Relaxed structures from a DFT study of the B20 CoSi(001) / 7.8 C atoms per nm² / B20 CoSi(001) junction

They can include metastable forms and reference structures, such as a clean host or a free molecule. Learned potentials proposed many of the starting structures, and made any amorphous part.

The stack (C6Co85Si85), relaxed in r2SCAN under constraints:
176
Lattice="8.7648 0 0 0 8.7648 0 0 0 37" pbc="T T F"
Si 0.047 0.868 6.547
Si 4.429 0.868 6.547
Co 0.915 3.106 6.5
Co 5.297 3.106 6.5
Si 0.047 5.25 6.547
Si 4.429 5.25 6.547
Co 0.915 7.488 6.5
Co 5.297 7.488 6.5
Co 2.191 0.915 7.415
Co 6.574 0.915 7.415
Si 3.059 3.059 7.368
Si 7.441 3.059 7.368
Co 2.191 5.297 7.415
Co 6.574 5.297 7.415
Si 3.059 7.441 7.368
Si 7.441 7.441 7.368
Co 0 0 8.691
Co 4.382 0 8.691
Si 0.868 2.238 8.738
Si 5.25 2.238 8.738
Co 0 4.382 8.691
Co 4.382 4.382 8.691
Si 0.868 6.621 8.738
Si 5.25 6.621 8.738
Si 2.238 0.047 9.559
Si 6.621 0.047 9.559
Co 3.106 2.191 9.606
Co 7.488 2.191 9.606
Si 2.238 4.429 9.559
Si 6.621 4.429 9.559
Co 3.106 6.574 9.606
Co 7.488 6.574 9.606
Si 0.047 0.866 10.931
Si 4.432 0.864 10.927
Co 0.908 3.104 10.894
Co 5.295 3.103 10.898
Si 0.043 5.246 10.932
Si 4.429 5.244 10.934
Co 0.91 7.485 10.894
Co 5.298 7.48 10.891
Si 3.057 3.06 11.747
Si 3.06 7.437 11.742
Si 7.443 7.443 11.747
Co 2.188 0.912 11.784
Co 6.579 0.92 11.795
Si 7.443 3.062 11.756
Co 2.187 5.292 11.787
Co 6.577 5.292 11.794
Co 8.762 0.006 13.085
Si 0.862 2.235 13.134
Si 5.256 2.241 13.122
Co 4.373 4.385 13.089
Co 8.76 4.383 13.091
Si 0.862 6.612 13.126
Si 5.251 6.609 13.123
Co 4.391 8.758 13.067
Si 2.238 0.018 13.898
Si 6.628 0.051 13.93
Si 2.216 4.424 13.926
Co 3.074 2.179 13.968
Co 7.507 2.2 14.029
Si 6.625 4.441 13.957
Co 3.096 6.54 13.982
Co 7.482 6.582 13.984
Si 4.474 0.879 15.285
Co 5.323 3.133 15.264
Co 0.932 7.511 15.274
Co 5.313 7.513 15.278
Si 0.068 0.914 15.396
Co 0.946 3.174 15.388
Si 0.016 5.289 15.378
Si 4.415 5.281 15.39
Si 3.169 3.122 16.032
Si 3.106 7.47 16.089
Si 7.494 7.552 16.114
Co 2.27 0.844 16.161
Co 6.614 0.92 16.199
Si 7.49 3.129 16.204
Co 6.578 5.324 16.2
Co 2.22 5.19 16.29
C 1.325 3.666 17.318
Co 4.404 1.872 17.475
Si 5.123 4.065 17.623
Co 0.024 6.309 17.57
Co 4.352 6.298 17.564
Si 5.324 8.411 17.586
Si 0.894 8.465 17.599
C 2.603 1.586 17.875
C 0.439 4.523 18.125
C 1.69 2.606 18.227
Si 6.673 1.903 18.319
Co 7.292 4.069 18.292
Si 2.184 6.33 18.441
Si 6.605 6.329 18.386
Co 7.533 8.48 18.401
Co 3.082 8.562 18.379
C 0.183 3.911 19.385
C 0.973 2.669 19.452
Co 5.323 0.6 19.715
Si 4.394 2.782 19.732
Co 5.342 4.983 19.737
Co 0.95 0.708 19.815
Si 4.47 7.145 19.772
Si 0.087 7.187 19.785
Si 3.128 4.909 20.523
Si 3.116 0.566 20.599
Si 7.513 0.648 20.56
Co 6.507 2.78 20.614
Si 7.676 4.745 20.551
Co 2.221 7.162 20.59
Co 6.656 7.193 20.632
Co 2.303 2.795 20.791
Co 0.051 6.242 21.892
Co 4.437 6.259 21.902
Co 4.444 1.846 21.956
Co 0.076 1.877 21.996
Si 0.946 4.101 22.027
Si 5.297 4.117 21.961
Si 0.929 8.506 21.971
Si 5.323 8.487 21.96
Si 6.688 1.92 22.767
Co 7.551 4.054 22.809
Si 2.284 6.286 22.755
Si 6.683 6.295 22.765
Co 3.168 8.427 22.838
Co 7.56 8.437 22.835
Si 2.315 1.902 22.853
Co 3.189 4.072 22.874
Co 0.978 0.575 24.139
Co 5.373 0.59 24.116
Co 0.97 4.987 24.139
Co 5.372 4.98 24.114
Si 0.109 2.738 24.171
Si 4.504 2.736 24.17
Si 0.109 7.122 24.164
Si 4.5 7.115 24.152
Si 3.132 0.535 24.988
Si 7.504 0.544 24.984
Co 2.261 2.785 25.037
Co 6.643 2.785 25.028
Si 3.123 4.937 24.991
Si 7.504 4.929 24.98
Co 2.258 7.163 25.021
Co 6.637 7.164 25.024
Co 0.066 1.873 26.312
Co 4.448 1.873 26.312
Co 0.066 6.256 26.312
Co 4.448 6.256 26.312
Si 0.933 4.111 26.359
Si 5.316 4.111 26.359
Si 0.933 8.494 26.359
Si 5.316 8.494 26.359
Si 2.304 1.92 27.179
Si 6.686 1.92 27.179
Co 3.171 4.064 27.226
Co 7.554 4.064 27.226
Si 2.304 6.303 27.179
Si 6.686 6.303 27.179
Co 3.171 8.447 27.226
Co 7.554 8.447 27.226
Co 0.98 0.597 28.503
Co 5.363 0.597 28.503
Si 0.113 2.741 28.55
Si 4.495 2.741 28.55
Co 0.98 4.979 28.503
Co 5.363 4.979 28.503
Si 0.113 7.123 28.55
Si 4.495 7.123 28.55
Si 3.124 0.55 29.37
Si 7.507 0.55 29.37
Co 2.257 2.788 29.417
Co 6.639 2.788 29.417
Si 3.124 4.932 29.37
Si 7.507 4.932 29.37
Co 2.257 7.17 29.417
Co 6.639 7.17 29.417

The stack (C6Co85Si85), relaxed in r2SCAN under constraints:
176
Lattice="8.7648 0 0 0 8.7648 0 0 0 37" pbc="T T F"
Si 0.047 0.868 6.547
Si 4.429 0.868 6.547
Co 0.915 3.106 6.5
Co 5.297 3.106 6.5
Si 0.047 5.25 6.547
Si 4.429 5.25 6.547
Co 0.915 7.488 6.5
Co 5.297 7.488 6.5
Co 2.191 0.915 7.415
Co 6.574 0.915 7.415
Si 3.059 3.059 7.368
Si 7.441 3.059 7.368
Co 2.191 5.297 7.415
Co 6.574 5.297 7.415
Si 3.059 7.441 7.368
Si 7.441 7.441 7.368
Co 0 0 8.691
Co 4.382 0 8.691
Si 0.868 2.238 8.738
Si 5.25 2.238 8.738
Co 0 4.382 8.691
Co 4.382 4.382 8.691
Si 0.868 6.621 8.738
Si 5.25 6.621 8.738
Si 2.238 0.047 9.559
Si 6.621 0.047 9.559
Co 3.106 2.191 9.606
Co 7.488 2.191 9.606
Si 2.238 4.429 9.559
Si 6.621 4.429 9.559
Co 3.106 6.574 9.606
Co 7.488 6.574 9.606
Si 0.046 0.861 10.927
Si 4.43 0.864 10.931
Co 0.91 3.103 10.889
Co 5.29 3.105 10.896
Si 0.048 5.25 10.926
Si 4.429 5.248 10.935
Co 0.912 7.484 10.892
Co 5.291 7.482 10.898
Si 3.059 3.06 11.746
Si 7.438 3.064 11.746
Si 7.44 7.443 11.748
Co 2.19 0.905 11.781
Co 6.575 0.918 11.787
Co 2.193 5.299 11.787
Co 6.572 5.299 11.794
Si 3.058 7.439 11.753
Co 8.759 0.001 13.081
Si 0.849 2.224 13.099
Si 5.257 2.246 13.125
Co 4.375 4.391 13.1
Co 8.748 4.394 13.068
Si 0.863 6.618 13.129
Si 5.247 6.615 13.14
Co 4.382 8.763 13.081
Si 2.236 0.036 13.92
Si 6.623 0.058 13.929
Si 2.232 4.426 13.915
Si 6.622 4.442 13.95
Co 3.095 2.163 13.966
Co 7.478 2.192 13.991
Co 3.083 6.545 14.023
Co 7.485 6.591 13.991
Co 0.934 3.114 15.184
Si 4.469 0.909 15.324
Co 5.309 3.151 15.289
Co 0.941 7.54 15.281
Co 5.312 7.545 15.295
Si 0.076 0.942 15.394
Si 0.053 5.256 15.361
Si 4.407 5.28 15.398
Si 3.1 3.092 16.065
Si 7.547 3.152 16.144
Si 3.086 7.515 16.142
Si 7.501 7.593 16.097
Co 2.235 0.943 16.232
Co 6.643 0.965 16.238
Co 6.604 5.335 16.172
Co 2.21 5.163 16.321
Co 4.492 1.93 17.517
Co 4.379 6.302 17.541
Co 0.038 6.365 17.519
Si 5.232 4.075 17.588
Si 5.332 8.42 17.586
Si 0.945 8.472 17.645
C 0.497 4.656 17.926
C 2.69 1.77 17.973
C 1.744 4.15 18.093
Co 7.519 4.221 18.26
Si 6.588 6.332 18.343
Si 6.853 1.881 18.36
Co 7.55 8.423 18.419
Co 3.132 8.663 18.368
Si 2.237 6.071 18.475
C 1.848 2.769 18.658
C 0.713 2.328 19.448
C 8.168 2.923 19.455
Co 5.382 0.558 19.72
Si 4.461 2.709 19.727
Co 5.353 4.883 19.703
Si 0.127 7.056 19.75
Si 4.465 7.086 19.744
Co 0.98 0.483 19.859
Si 3.145 0.434 20.603
Si 7.53 0.435 20.612
Si 7.525 4.743 20.551
Si 3.155 4.784 20.591
Co 2.263 7 20.583
Co 6.63 7.064 20.623
Co 6.65 2.636 20.668
Co 2.244 2.69 20.651
Co 0.071 6.065 21.823
Co 4.459 1.757 21.907
Co 4.468 6.146 21.897
Co 0.09 1.734 21.984
Si 0.954 3.958 21.985
Si 5.335 3.993 21.959
Si 0.951 8.335 21.988
Si 5.333 8.383 21.952
Si 2.315 1.775 22.808
Si 6.706 1.784 22.801
Co 3.199 3.919 22.841
Co 7.572 3.937 22.82
Si 2.311 6.145 22.752
Si 6.699 6.162 22.764
Co 3.185 8.297 22.819
Co 7.575 8.288 22.832
Co 0.998 0.439 24.128
Co 5.379 0.458 24.111
Co 0.992 4.848 24.11
Co 5.381 4.845 24.109
Si 4.515 6.987 24.15
Si 0.132 2.604 24.162
Si 4.516 2.604 24.16
Si 0.129 6.978 24.156
Si 3.144 0.403 24.978
Si 7.522 0.404 24.98
Co 2.278 2.649 25.02
Co 6.66 2.649 25.017
Si 3.14 4.795 24.977
Si 7.521 4.794 24.975
Co 2.278 7.023 25.006
Co 6.656 7.026 25.013
Co 0.082 1.736 26.301
Co 4.464 1.736 26.301
Si 0.95 3.975 26.348
Si 5.332 3.975 26.348
Co 0.082 6.119 26.301
Co 4.464 6.119 26.301
Si 0.95 8.357 26.348
Si 5.332 8.357 26.348
Si 2.32 1.784 27.169
Si 6.703 1.784 27.169
Co 3.188 3.928 27.216
Co 7.57 3.928 27.216
Si 2.32 6.166 27.169
Si 6.703 6.166 27.169
Co 3.188 8.31 27.216
Co 7.57 8.31 27.216
Co 0.997 0.46 28.492
Co 5.379 0.46 28.492
Si 0.129 2.604 28.539
Si 4.511 2.604 28.539
Co 0.997 4.842 28.492
Co 5.379 4.842 28.492
Si 0.129 6.986 28.539
Si 4.511 6.986 28.539
Si 3.141 0.413 29.36
Si 7.523 0.413 29.36
Co 2.273 2.651 29.407
Co 6.656 2.651 29.407
Si 3.141 4.795 29.36
Si 7.523 4.795 29.36
Co 2.273 7.033 29.407
Co 6.656 7.033 29.407

The stack (C6Co85Si85), relaxed in r2SCAN under constraints:
176
Lattice="8.7648 0 0 0 8.7648 0 0 0 37" pbc="T T F"
Si 0.047 0.868 6.547
Si 4.429 0.868 6.547
Co 0.915 3.106 6.5
Co 5.297 3.106 6.5
Si 0.047 5.25 6.547
Si 4.429 5.25 6.547
Co 0.915 7.488 6.5
Co 5.297 7.488 6.5
Co 2.191 0.915 7.415
Co 6.574 0.915 7.415
Si 3.059 3.059 7.368
Si 7.441 3.059 7.368
Co 2.191 5.297 7.415
Co 6.574 5.297 7.415
Si 3.059 7.441 7.368
Si 7.441 7.441 7.368
Co 0 0 8.691
Co 4.382 0 8.691
Si 0.868 2.238 8.738
Si 5.25 2.238 8.738
Co 0 4.382 8.691
Co 4.382 4.382 8.691
Si 0.868 6.621 8.738
Si 5.25 6.621 8.738
Si 2.238 0.047 9.559
Si 6.621 0.047 9.559
Co 3.106 2.191 9.606
Co 7.488 2.191 9.606
Si 2.238 4.429 9.559
Si 6.621 4.429 9.559
Co 3.106 6.574 9.606
Co 7.488 6.574 9.606
Si 0.046 0.862 10.928
Si 4.431 0.864 10.931
Co 0.911 3.102 10.893
Co 5.291 3.103 10.896
Si 0.047 5.248 10.926
Si 4.429 5.246 10.934
Co 0.912 7.484 10.892
Co 5.292 7.483 10.896
Si 3.061 3.06 11.747
Si 7.438 3.058 11.747
Si 3.058 7.439 11.748
Si 7.44 7.442 11.747
Co 2.191 0.911 11.784
Co 6.575 0.912 11.79
Co 2.192 5.295 11.785
Co 6.57 5.294 11.792
Co 8.761 0.001 13.082
Si 0.857 2.229 13.113
Si 5.257 2.239 13.13
Co 4.377 4.386 13.098
Co 8.749 4.388 13.07
Si 0.862 6.613 13.122
Si 5.249 6.613 13.132
Co 4.38 8.761 13.083
Si 2.237 0.046 13.914
Si 6.627 0.048 13.934
Si 2.23 4.42 13.918
Si 6.617 4.426 13.942
Co 3.108 2.171 13.98
Co 7.475 2.183 13.99
Co 3.083 6.547 14.003
Co 7.486 6.57 13.982
Co 0.929 3.118 15.211
Si 4.464 0.914 15.343
Co 5.32 3.145 15.314
Co 0.947 7.546 15.285
Co 5.32 7.534 15.285
Si 0.064 0.918 15.379
Si 0.04 5.246 15.354
Si 4.424 5.278 15.389
Si 3.079 3.146 16.093
Si 7.533 3.161 16.141
Si 3.12 7.519 16.083
Si 7.505 7.513 16.1
Co 6.625 0.903 16.238
Co 6.618 5.291 16.195
Co 2.271 0.938 16.265
Co 2.197 5.248 16.267
Co 8.754 1.824 17.54
Co 4.341 1.925 17.546
Co 0.072 6.245 17.51
Co 4.409 6.301 17.518
Si 5.288 4.044 17.599
Si 0.881 8.418 17.568
Si 5.314 8.426 17.602
C 1.228 4.661 17.781
C 2.483 1.612 18.053
Si 6.644 6.258 18.343
Si 2.269 6.357 18.346
Si 6.692 1.892 18.419
Co 7.531 8.426 18.432
Co 3.092 8.521 18.353
C 0.81 3.52 18.478
Co 7.554 4.022 18.468
C 1.481 2.291 18.868
Si 4.489 2.821 19.639
Co 5.229 0.609 19.724
Co 5.279 4.98 19.682
Co 0.902 5.098 19.666
Si 4.409 7.138 19.737
Si 0.012 7.18 19.781
C 1.722 2.032 20.349
Si 2.914 0.52 20.511
Si 7.442 0.616 20.532
Si 3.039 4.874 20.461
Co 6.536 2.784 20.616
Si 7.455 4.889 20.558
Co 2.146 7.191 20.575
Co 6.55 7.175 20.603
C 2.925 2.915 20.795
Co 0.16 1.837 21.79
Si 0.834 4.044 21.781
Co 4.306 1.875 21.866
Si 5.288 4.115 21.936
Co 4.343 6.222 21.851
Co 8.745 6.245 21.874
Si 5.228 8.493 21.909
Si 0.854 8.449 21.956
Co 3.053 3.932 22.636
Si 6.658 1.891 22.723
Si 2.225 6.245 22.706
Si 6.604 6.288 22.73
Si 2.203 1.852 22.847
Co 7.504 4.023 22.765
Co 3.069 8.432 22.762
Co 7.481 8.449 22.77
Co 5.28 0.583 24.037
Co 0.916 4.931 24.015
Co 0.871 0.54 24.105
Si 0.044 2.708 24.095
Si 4.418 2.727 24.112
Co 5.266 4.946 24.051
Si 0.025 7.077 24.102
Si 4.408 7.098 24.089
Si 3.048 0.501 24.931
Si 7.411 0.518 24.929
Si 3.044 4.892 24.906
Si 7.431 4.899 24.915
Co 2.182 7.122 24.948
Co 2.19 2.76 24.975
Co 6.565 2.76 24.959
Co 6.555 7.133 24.951
Co 4.364 1.841 26.244
Co 8.747 1.841 26.244
Co 4.364 6.224 26.244
Co 8.747 6.224 26.244
Si 0.85 4.08 26.291
Si 5.232 4.08 26.291
Si 0.85 8.462 26.291
Si 5.232 8.462 26.291
Si 2.22 1.889 27.112
Si 6.603 1.889 27.112
Si 2.22 6.271 27.112
Si 6.603 6.271 27.112
Co 3.088 4.033 27.159
Co 7.47 4.033 27.159
Co 3.088 8.415 27.159
Co 7.47 8.415 27.159
Co 0.897 0.565 28.435
Co 5.279 0.565 28.435
Co 0.897 4.947 28.435
Co 5.279 4.947 28.435
Si 0.029 2.709 28.482
Si 4.412 2.709 28.482
Si 0.029 7.091 28.482
Si 4.412 7.091 28.482
Si 3.041 0.518 29.303
Si 7.423 0.518 29.303
Co 2.173 2.756 29.35
Co 6.556 2.756 29.35
Si 3.041 4.9 29.303
Si 7.423 4.9 29.303
Co 2.173 7.138 29.35
Co 6.556 7.138 29.35

The stack (C6Co86Si86), relaxed in r2SCAN under constraints:
178
Lattice="8.7648 0 0 0 8.7648 0 0 0 37" pbc="T T F"
Si 0.047 0.868 6.547
Si 4.429 0.868 6.547
Co 0.915 3.106 6.5
Co 5.297 3.106 6.5
Si 0.047 5.25 6.547
Si 4.429 5.25 6.547
Co 0.915 7.488 6.5
Co 5.297 7.488 6.5
Co 2.191 0.915 7.415
Co 6.574 0.915 7.415
Si 3.059 3.059 7.368
Si 7.441 3.059 7.368
Co 2.191 5.297 7.415
Co 6.574 5.297 7.415
Si 3.059 7.441 7.368
Si 7.441 7.441 7.368
Co 0 0 8.691
Co 4.382 0 8.691
Si 0.868 2.238 8.738
Si 5.25 2.238 8.738
Co 0 4.382 8.691
Co 4.382 4.382 8.691
Si 0.868 6.621 8.738
Si 5.25 6.621 8.738
Si 2.238 0.047 9.559
Si 6.621 0.047 9.559
Co 3.106 2.191 9.606
Co 7.488 2.191 9.606
Si 2.238 4.429 9.559
Si 6.621 4.429 9.559
Co 3.106 6.574 9.606
Co 7.488 6.574 9.606
Si 0.045 0.862 10.928
Si 4.432 0.864 10.93
Co 0.909 3.103 10.894
Co 5.294 3.103 10.897
Si 0.046 5.247 10.929
Si 4.431 5.247 10.932
Co 0.911 7.484 10.894
Co 5.295 7.484 10.896
Si 3.06 3.06 11.743
Si 7.442 3.061 11.75
Si 3.062 7.441 11.744
Si 7.441 7.442 11.748
Co 2.19 0.91 11.786
Co 6.576 0.914 11.797
Co 2.192 5.295 11.787
Co 6.574 5.296 11.796
Co 4.387 0.001 13.083
Si 0.856 2.228 13.114
Si 5.254 2.239 13.123
Co 4.376 4.384 13.09
Co 8.757 4.389 13.084
Si 0.863 6.615 13.122
Si 5.249 6.615 13.13
Co 8.761 8.763 13.085
Si 2.236 0.028 13.913
Si 6.627 0.042 13.94
Si 2.231 4.433 13.918
Si 6.621 4.436 13.944
Co 3.087 2.171 13.973
Co 7.485 2.19 14.002
Co 3.095 6.565 13.985
Co 7.479 6.577 13.995
Si 4.471 0.896 15.312
Co 0.931 3.139 15.27
Co 5.313 3.145 15.285
Si 0.045 5.289 15.35
Co 0.936 7.513 15.295
Co 5.316 7.518 15.307
Si 0.041 0.883 15.363
Si 4.422 5.288 15.383
Si 3.123 3.135 16.051
Si 3.117 7.5 16.124
Co 2.215 0.872 16.212
Co 6.628 0.888 16.222
Si 7.488 3.143 16.151
Co 2.237 5.266 16.224
Co 6.593 5.307 16.204
Si 7.508 7.509 16.16
Co 4.46 1.853 17.446
Si 0.881 3.956 17.467
Co 0.111 6.183 17.542
Co 0.019 1.826 17.579
Si 5.222 4.041 17.612
Co 4.408 6.232 17.562
Si 0.915 8.345 17.577
Si 5.329 8.367 17.579
C 2.647 1.685 17.848
Si 6.655 1.829 18.336
Co 7.457 4.096 18.343
Si 2.335 6.209 18.434
Si 6.676 6.22 18.365
Co 3.159 8.617 18.388
C 1.755 2.598 18.452
Co 7.554 8.427 18.47
C 8.303 1.399 19.583
Co 5.43 3.11 19.721
Si 0.08 5.365 19.729
Co 5.378 7.477 19.749
Si 4.529 0.95 19.837
C 1.834 2.828 19.844
Si 4.471 5.303 19.757
Co 1.024 7.572 19.806
C 0.514 0.591 20.198
C 0.972 3.84 20.381
Si 7.693 3.078 20.458
Si 3.223 7.517 20.611
Si 7.558 7.462 20.634
Co 6.668 0.934 20.679
Si 3.442 3.007 20.709
Co 6.728 5.321 20.663
Co 2.261 5.4 20.748
Co 2.276 0.98 20.799
Co 4.569 0.012 21.994
Co 4.568 4.424 21.98
Si 5.427 6.632 22.03
Co 0.207 8.763 21.989
Si 5.495 2.266 22.07
Co 0.237 4.34 22.057
Si 1.041 6.652 22.123
Si 1.081 2.204 22.271
Si 2.468 0.041 22.923
Si 6.808 0.059 22.86
Co 3.321 2.235 22.931
Co 7.683 2.211 22.914
Si 2.459 4.45 22.929
Si 6.809 4.443 22.856
Co 3.308 6.596 22.926
Co 7.668 6.579 22.915
Co 5.495 3.134 24.211
Co 1.096 7.517 24.233
Co 5.487 7.51 24.2
Si 0.214 0.887 24.296
Si 4.628 0.891 24.263
Co 1.111 3.139 24.285
Si 0.228 5.284 24.291
Si 4.627 5.28 24.264
Co 2.393 0.936 25.116
Co 6.765 0.928 25.118
Si 3.266 3.08 25.104
Si 7.624 3.081 25.09
Co 2.391 5.323 25.129
Co 6.759 5.317 25.12
Si 3.257 7.461 25.091
Si 7.622 7.458 25.085
Co 0.193 0.025 26.416
Co 4.575 0.025 26.416
Co 0.193 4.407 26.416
Co 4.575 4.407 26.416
Si 1.061 2.263 26.463
Si 5.443 2.263 26.463
Si 1.061 6.646 26.463
Si 5.443 6.646 26.463
Si 2.431 0.072 27.284
Si 6.814 0.072 27.284
Co 3.299 2.216 27.331
Co 7.681 2.216 27.331
Si 2.431 4.454 27.284
Si 6.814 4.454 27.284
Co 3.299 6.599 27.331
Co 7.681 6.599 27.331
Co 1.108 3.131 28.607
Co 5.49 3.131 28.607
Co 1.108 7.513 28.607
Co 5.49 7.513 28.607
Si 0.24 0.893 28.654
Si 4.622 0.893 28.654
Si 0.24 5.275 28.654
Si 4.622 5.275 28.654
Co 2.384 0.94 29.522
Co 6.767 0.94 29.522
Si 3.252 3.084 29.475
Si 7.634 3.084 29.475
Co 2.384 5.322 29.522
Co 6.767 5.322 29.522
Si 3.252 7.466 29.475
Si 7.634 7.466 29.475

The stack (C6Co84Si84), relaxed in r2SCAN under constraints:
174
Lattice="8.7648 0 0 0 8.7648 0 0 0 37" pbc="T T F"
Si 0.047 0.868 6.547
Si 4.429 0.868 6.547
Co 0.915 3.106 6.5
Co 5.297 3.106 6.5
Si 0.047 5.25 6.547
Si 4.429 5.25 6.547
Co 0.915 7.488 6.5
Co 5.297 7.488 6.5
Co 2.191 0.915 7.415
Co 6.574 0.915 7.415
Si 3.059 3.059 7.368
Si 7.441 3.059 7.368
Co 2.191 5.297 7.415
Co 6.574 5.297 7.415
Si 3.059 7.441 7.368
Si 7.441 7.441 7.368
Co 0 0 8.691
Co 4.382 0 8.691
Si 0.868 2.238 8.738
Si 5.25 2.238 8.738
Co 0 4.382 8.691
Co 4.382 4.382 8.691
Si 0.868 6.621 8.738
Si 5.25 6.621 8.738
Si 2.238 0.047 9.559
Si 6.621 0.047 9.559
Co 3.106 2.191 9.606
Co 7.488 2.191 9.606
Si 2.238 4.429 9.559
Si 6.621 4.429 9.559
Co 3.106 6.574 9.606
Co 7.488 6.574 9.606
Si 0.047 0.863 10.928
Si 4.431 0.864 10.932
Co 0.912 3.103 10.893
Co 5.291 3.104 10.895
Si 0.048 5.248 10.927
Si 4.428 5.246 10.935
Co 0.913 7.484 10.892
Co 5.293 7.484 10.896
Si 3.062 3.06 11.749
Si 7.437 3.06 11.746
Si 3.059 7.44 11.749
Si 7.44 7.441 11.748
Co 2.192 0.912 11.786
Co 6.575 0.913 11.79
Co 2.193 5.293 11.788
Co 6.57 5.295 11.792
Co 8.759 0 13.078
Si 0.86 2.229 13.111
Si 5.255 2.24 13.132
Co 4.376 4.386 13.099
Co 8.749 4.388 13.07
Si 0.864 6.613 13.122
Si 5.25 6.615 13.135
Co 4.385 8.762 13.083
Si 2.247 0.045 13.919
Si 6.623 0.049 13.936
Si 2.232 4.429 13.932
Si 6.615 4.433 13.942
Co 3.112 2.173 13.983
Co 7.473 2.188 13.982
Co 3.089 6.559 13.999
Co 7.486 6.571 13.985
Co 0.924 3.11 15.205
Co 5.317 3.153 15.313
Co 0.94 7.55 15.269
Co 5.315 7.529 15.293
Si 0.066 0.913 15.358
Si 4.459 0.907 15.352
Si 0.05 5.244 15.356
Si 4.415 5.288 15.395
Si 3.068 3.152 16.095
Si 7.526 3.171 16.119
Si 3.089 7.485 16.124
Si 7.501 7.533 16.098
Co 6.624 0.917 16.229
Co 2.187 5.256 16.234
Co 6.624 5.277 16.221
Co 2.272 0.932 16.259
Co 0.034 1.881 17.478
Co 4.346 1.933 17.547
Co 0.06 6.267 17.494
Co 4.404 6.291 17.528
Si 5.191 4.076 17.601
Si 0.921 8.392 17.57
Si 5.327 8.409 17.599
C 1.285 4.748 17.919
C 2.488 1.594 18.049
C 0.811 3.512 18.344
Si 6.689 6.262 18.343
Si 6.733 1.907 18.406
Co 7.669 4.038 18.433
Co 7.57 8.442 18.418
Co 3.103 8.524 18.357
Si 2.294 6.176 18.539
C 1.493 2.327 18.842
Co 5.291 0.597 19.69
Si 4.617 2.808 19.683
Co 5.382 4.977 19.669
Si 0.126 7.092 19.682
Si 4.401 7.079 19.746
C 1.67 2.004 20.264
Si 2.988 0.622 20.464
Si 7.494 0.606 20.498
Si 7.498 4.921 20.517
Co 6.661 2.813 20.589
Co 2.204 7.241 20.561
Co 6.599 7.199 20.566
C 1.7 2.921 21.338
Co 0.112 1.788 21.816
Co 4.484 1.884 21.83
Si 5.225 4.148 21.843
Co 0.019 6.308 21.798
Si 0.801 4.321 21.929
Co 4.422 6.285 21.856
Si 0.925 8.479 21.946
Si 5.301 8.509 21.889
Si 6.705 1.939 22.715
Si 2.317 6.274 22.655
Si 6.635 6.331 22.708
Co 3.142 8.502 22.72
Si 2.372 1.913 22.849
Co 3.165 4.039 22.801
Co 7.514 4.085 22.776
Co 7.544 8.462 22.772
Co 5.345 0.61 24.036
Co 5.334 5.002 24.037
Co 0.956 0.607 24.079
Si 0.093 2.762 24.097
Si 4.504 2.758 24.088
Co 0.956 5.015 24.059
Si 0.094 7.149 24.104
Si 4.464 7.145 24.074
Si 3.113 0.543 24.936
Si 7.479 0.568 24.921
Si 3.106 4.949 24.912
Si 7.469 4.954 24.922
Co 2.243 7.18 24.937
Co 2.239 2.803 24.97
Co 6.624 2.803 24.957
Co 6.611 7.19 24.953
Co 0.042 1.893 26.241
Co 4.424 1.893 26.241
Co 0.042 6.276 26.241
Co 4.424 6.276 26.241
Si 0.91 4.132 26.289
Si 5.292 4.132 26.289
Si 0.91 8.514 26.289
Si 5.292 8.514 26.289
Si 2.28 1.94 27.109
Si 6.663 1.94 27.109
Si 2.28 6.323 27.109
Si 6.663 6.323 27.109
Co 3.148 4.085 27.156
Co 7.53 4.085 27.156
Co 3.148 8.467 27.156
Co 7.53 8.467 27.156
Co 0.957 0.617 28.433
Co 5.339 0.617 28.433
Co 0.957 4.999 28.433
Co 5.339 4.999 28.433
Si 0.089 2.761 28.48
Si 4.471 2.761 28.48
Si 0.089 7.143 28.48
Si 4.471 7.143 28.48
Si 3.101 0.57 29.3
Si 7.483 0.57 29.3
Co 2.233 2.808 29.347
Co 6.616 2.808 29.347
Si 3.101 4.952 29.3
Si 7.483 4.952 29.3
Co 2.233 7.19 29.347
Co 6.616 7.19 29.347
